Relaxed structures: Cmcm SrSn(001) on R-3m BaGeF6(11-20)

2 cells of SrSn(001) on 2 of BaGeF6(11-20), with [1-10] along [1-102]; the film is strained by +1.6% and −4.7% in the plane and +1.2% along its normal. The learned potential PET-MAD placed the film on the substrate, for up to three pairs of terminations. DFT then relaxed up to 6 Å on each side of the interface, with the rest of the substrate held and the rest of the film rigid, and the same atoms of each slab alone.

The interface (10 Ba, 60 F, 10 Ge, 12 Sn and 12 Sr atoms), relaxed in r2SCAN+rVV10:
104
Lattice="-1.3614 6.157 0 -9.6243 0 0 0 0 44.8" pbc="T T F"
F -9.018 2.369 6.714
F -4.206 2.369 6.714
F -6.782 3.779 6.713
F -1.97 3.779 6.713
F -7.071 1.449 7.925
F -2.259 1.449 7.925
Ge -7.898 3.074 7.899
Ge -3.086 3.074 7.899
F -8.723 4.699 7.928
F -3.91 4.699 7.928
Ba -10.983 6.154 8.065
Ba -6.171 6.154 8.065
F -9.006 2.46 9.21
F -4.194 2.46 9.21
F -6.787 3.693 9.207
F -1.975 3.693 9.207
F -6.068 0.586 10.414
F -1.256 0.586 10.414
F -9.729 5.569 10.415
F -4.917 5.569 10.415
Ba -5.493 3.077 11.604
Ba -0.681 3.077 11.604
F -7.947 1.641 11.66
F -3.134 1.641 11.66
F -7.849 4.512 11.662
F -3.037 4.512 11.662
Ge -8.579 6.155 11.675
Ge -3.767 6.155 11.675
F -6.059 0.587 12.915
F -1.247 0.587 12.915
F -9.739 5.57 12.915
F -4.926 5.57 12.915
F -9.058 2.491 14.043
F -4.246 2.491 14.043
F -6.74 3.666 14.043
F -1.928 3.666 14.043
Ba -4.812 0 15.297
Ba 0 0 15.297
F -7.163 1.429 15.297
F -2.351 1.429 15.297
Ge -7.899 3.079 15.297
Ge -3.087 3.079 15.297
F -8.634 4.728 15.297
F -3.822 4.728 15.297
F -9.058 2.491 16.551
F -4.246 2.491 16.551
F -6.74 3.666 16.551
F -1.928 3.666 16.551
F -6.059 0.587 17.678
F -1.247 0.587 17.678
F -9.739 5.57 17.678
F -4.926 5.57 17.678
Ba -10.292 3.05 18.939
Ba -5.493 3.065 18.926
F -7.835 4.492 18.892
F -3.035 4.471 18.861
Ge -8.569 6.133 18.93
Ge -3.745 6.122 18.929
F -7.948 1.619 18.982
F -3.123 1.607 18.99
F -1.183 0.506 20.154
F -6.031 0.551 20.172
F -9.681 5.524 20.209
F -4.875 5.509 20.197
F -2.002 3.685 21.214
F -4.326 2.517 21.34
F -6.864 3.721 21.331
F -9.137 2.49 21.502
F -2.359 1.321 22.375
Ge -3.052 3.018 22.506
Ba -4.822 0.009 22.553
F -7.117 1.48 22.598
Ge -7.9 3.098 22.66
F -8.701 4.744 22.744
F -3.775 4.664 22.703
Ba -1.357 6.115 22.666
F -1.774 3.385 23.689
F -4.051 2.328 23.837
F -6.724 3.824 23.833
F -8.889 2.538 24.043
Sr -2.584 1.989 25.948
Sr -8.172 4.301 26.024
Sn -6.046 1.528 26.3
Sn -1.964 5.408 26.374
Sn -0.975 3.762 28.538
Sr -4.483 4.052 28.51
Sr -8.565 1.06 28.65
Sn -5.055 0.492 28.708
Sr -2.6 1.602 30.903
Sn -6.105 2.011 30.943
Sn -1.981 5.093 30.933
Sr -8.095 4.67 30.976
Sn -5.043 0.554 33.249
Sr -8.569 1.012 33.25
Sn -0.912 3.632 33.249
Sr -4.438 4.091 33.25
Sr -2.571 1.56 35.608
Sn -6.088 1.975 35.567
Sr -8.064 4.638 35.608
Sn -1.956 5.053 35.567
Sn -5.095 0.639 37.896
Sn -0.964 3.718 37.896
Sr -8.547 0.968 37.961
Sr -4.416 4.046 37.961

The strained slab of Cmcm SrSn(001) alone (12 Sn and 12 Sr atoms), relaxed in r2SCAN+rVV10:
24
Lattice="-1.3614 6.157 0 -9.6243 0 0 0 0 25.6" pbc="T T F"
Sr -2.529 1.529 6.857
Sr -8.022 4.607 6.857
Sn -5.977 1.845 6.976
Sn -1.846 4.924 6.976
Sn -5.006 0.542 9.326
Sr -8.521 0.947 9.259
Sn -0.875 3.62 9.326
Sr -4.39 4.026 9.259
Sr -2.536 1.536 11.628
Sn -6.049 1.947 11.643
Sr -8.029 4.614 11.628
Sn -1.917 5.026 11.643
Sn -4.982 0.491 13.945
Sr -8.508 0.95 13.946
Sn -0.851 3.57 13.945
Sr -4.377 4.029 13.946
Sr -2.51 1.498 16.304
Sn -6.027 1.913 16.263
Sr -8.003 4.576 16.304
Sn -1.895 4.991 16.263
Sn -5.034 0.577 18.592
Sn -0.903 3.656 18.592
Sr -8.486 0.906 18.657
Sr -4.355 3.984 18.657
